Relaxed structures: I41/amd Sn(110) on P63/mmc NiAs(10-10)

7 cells of Sn(110) on 5 of NiAs(10-10), with [1-1-3] along [1-21-3]; the film is strained by +0.2% and −2.6% in the plane and +1.1% along its normal. The learned potential PET-MAD placed the film on the substrate, for up to three pairs of terminations. DFT then relaxed up to 6 Å on each side of the interface, with the rest of the substrate held and the rest of the film rigid, and the same atoms of each slab alone.

The interface (As40Ni40Sn42), relaxed in r2SCAN+rVV10:
122
Lattice="3.5935 4.9992 0 -10.7804 9.9983 0 0 0 38.4" pbc="T T F"
As 0 1.246 7.511
As -3.594 6.245 7.511
As -0.001 6.245 7.511
As -7.188 11.244 7.511
As -3.594 11.244 7.511
Ni -1.796 2.457 8.564
Ni -5.393 5.035 8.566
Ni -1.8 5.035 8.566
Ni 1.794 5.035 8.566
Ni -5.389 7.456 8.564
Ni -1.796 7.456 8.564
Ni -8.986 10.034 8.566
Ni -5.393 10.034 8.566
Ni -8.983 12.455 8.564
Ni -5.39 12.455 8.564
As -3.595 3.748 9.361
As -0.002 3.748 9.361
As -7.189 8.747 9.361
As -3.595 8.747 9.361
As -7.189 13.746 9.361
As -5.39 6.249 10.555
As -1.797 6.249 10.555
As 1.797 6.249 10.555
As -8.983 11.248 10.555
As -5.39 11.248 10.555
Ni 0.001 2.506 11.522
Ni -3.595 4.993 11.522
Ni -0.001 4.993 11.522
Ni -7.186 7.505 11.522
Ni -3.592 7.505 11.522
Ni 0.001 7.505 11.522
Ni -7.188 9.992 11.522
Ni -3.595 9.992 11.522
Ni -7.186 12.504 11.522
Ni -7.188 14.991 11.522
As -1.797 3.749 12.549
As 1.797 3.749 12.549
As -8.984 8.748 12.549
As -5.39 8.748 12.549
As -1.797 8.749 12.549
As 0 1.25 13.587
As -3.593 6.249 13.587
As 0 6.249 13.587
As -7.187 11.248 13.587
As -3.593 11.248 13.587
Ni -1.784 2.507 14.626
Ni 1.798 2.519 14.611
Ni -1.818 4.995 14.623
Ni 1.782 5.017 14.615
Ni -5.398 7.488 14.604
Ni -1.776 7.487 14.613
Ni -8.969 10.005 14.607
Ni -5.363 9.991 14.624
Ni -1.803 9.982 14.627
Ni -5.416 12.506 14.624
As 0 3.78 15.641
As -7.181 8.744 15.633
As -3.582 8.663 15.631
As -7.2 13.814 15.634
As -3.595 3.729 15.661
As -1.796 6.25 16.714
As -5.373 6.251 16.701
As 1.792 6.27 16.731
As -8.986 11.272 16.674
As -5.401 11.259 16.699
Ni 0.035 2.546 17.649
Ni -3.607 9.963 17.562
Ni -7.202 12.549 17.616
Ni -0.015 0.05 17.722
Ni -3.613 4.974 17.666
Ni -0.022 5.01 17.697
Ni -7.191 7.488 17.703
Ni 0.013 7.505 17.728
Ni -7.174 10.013 17.68
Ni -3.544 7.477 17.779
As -8.983 8.783 18.637
As -5.381 8.71 18.674
As -1.791 3.7 18.789
As 1.789 3.856 18.798
As -1.804 8.763 18.837
Sn -3.341 11.06 19.924
Sn -7.676 11.355 19.961
Sn 0.071 1.54 20.098
Sn -3.093 6.053 20.058
Sn -0.044 6.242 20.106
Sn -5.767 13.261 21.223
Sn -5.467 9.445 21.285
Sn -2.894 3.431 22.224
Sn 0.09 3.923 22.218
Sn -5.183 6.669 22.257
Sn -2.297 7.941 22.54
Sn 2.92 4.842 22.585
Sn -8.024 10.457 22.891
Sn -4.565 11.598 23.302
Sn -1.263 5.784 24.468
Sn -4.19 5.073 24.645
Sn 1.615 6.618 24.649
Sn 1.065 2.278 24.655
Sn -6.634 8.684 24.815
Sn -3.672 9.27 24.814
Sn -6.74 13.025 24.783
Sn -1.493 3.667 26.82
Sn 1.587 4.381 26.82
Sn -4.059 7.238 26.82
Sn -0.979 7.952 26.82
Sn -9.706 10.094 26.82
Sn -6.626 10.809 26.82
Sn -3.546 11.523 26.82
Sn -0.219 1.878 28.933
Sn -2.786 5.449 28.933
Sn 0.294 6.163 28.933
Sn -8.433 8.305 28.933
Sn -5.353 9.02 28.933
Sn -2.273 9.734 28.933
Sn -7.919 12.59 28.933
Sn -3.021 3.301 30.969
Sn 0.06 4.016 30.969
Sn 3.14 4.73 30.969
Sn -5.587 6.872 30.969
Sn -2.507 7.586 30.969
Sn -8.154 10.443 30.969
Sn -5.074 11.157 30.969

The strained slab of I41/amd Sn(110) alone (Sn42), relaxed in r2SCAN+rVV10:
42
Lattice="3.5935 4.9992 0 -10.7804 9.9983 0 0 0 24" pbc="T T F"
Sn -0.857 2.06 6.754
Sn -3.424 5.631 6.753
Sn -0.344 6.345 6.754
Sn -9.071 8.488 6.754
Sn -5.991 9.202 6.753
Sn -2.911 9.916 6.754
Sn -8.558 12.773 6.754
Sn -2.948 3.478 8.74
Sn 0.132 4.192 8.741
Sn 3.212 4.907 8.741
Sn -5.515 7.049 8.74
Sn -2.434 7.763 8.74
Sn -8.081 10.62 8.74
Sn -5.001 11.334 8.74
Sn 0.947 2.264 10.941
Sn -4.7 5.121 10.941
Sn -1.62 5.835 10.941
Sn 1.46 6.549 10.941
Sn -7.266 8.692 10.941
Sn -4.186 9.406 10.941
Sn -6.753 12.977 10.941
Sn -1.496 3.662 13.033
Sn 1.584 4.376 13.033
Sn -4.063 7.232 13.033
Sn -0.983 7.947 13.033
Sn -9.71 10.089 13.033
Sn -6.63 10.803 13.033
Sn -3.55 11.517 13.033
Sn -0.223 1.873 15.146
Sn -2.79 5.443 15.146
Sn 0.29 6.158 15.146
Sn -8.437 8.3 15.146
Sn -5.357 9.014 15.146
Sn -2.276 9.728 15.146
Sn -7.923 12.585 15.146
Sn -3.024 3.296 17.182
Sn 0.056 4.01 17.182
Sn 3.136 4.724 17.182
Sn -5.591 6.867 17.182
Sn -2.511 7.581 17.182
Sn -8.158 10.438 17.182
Sn -5.078 11.152 17.182
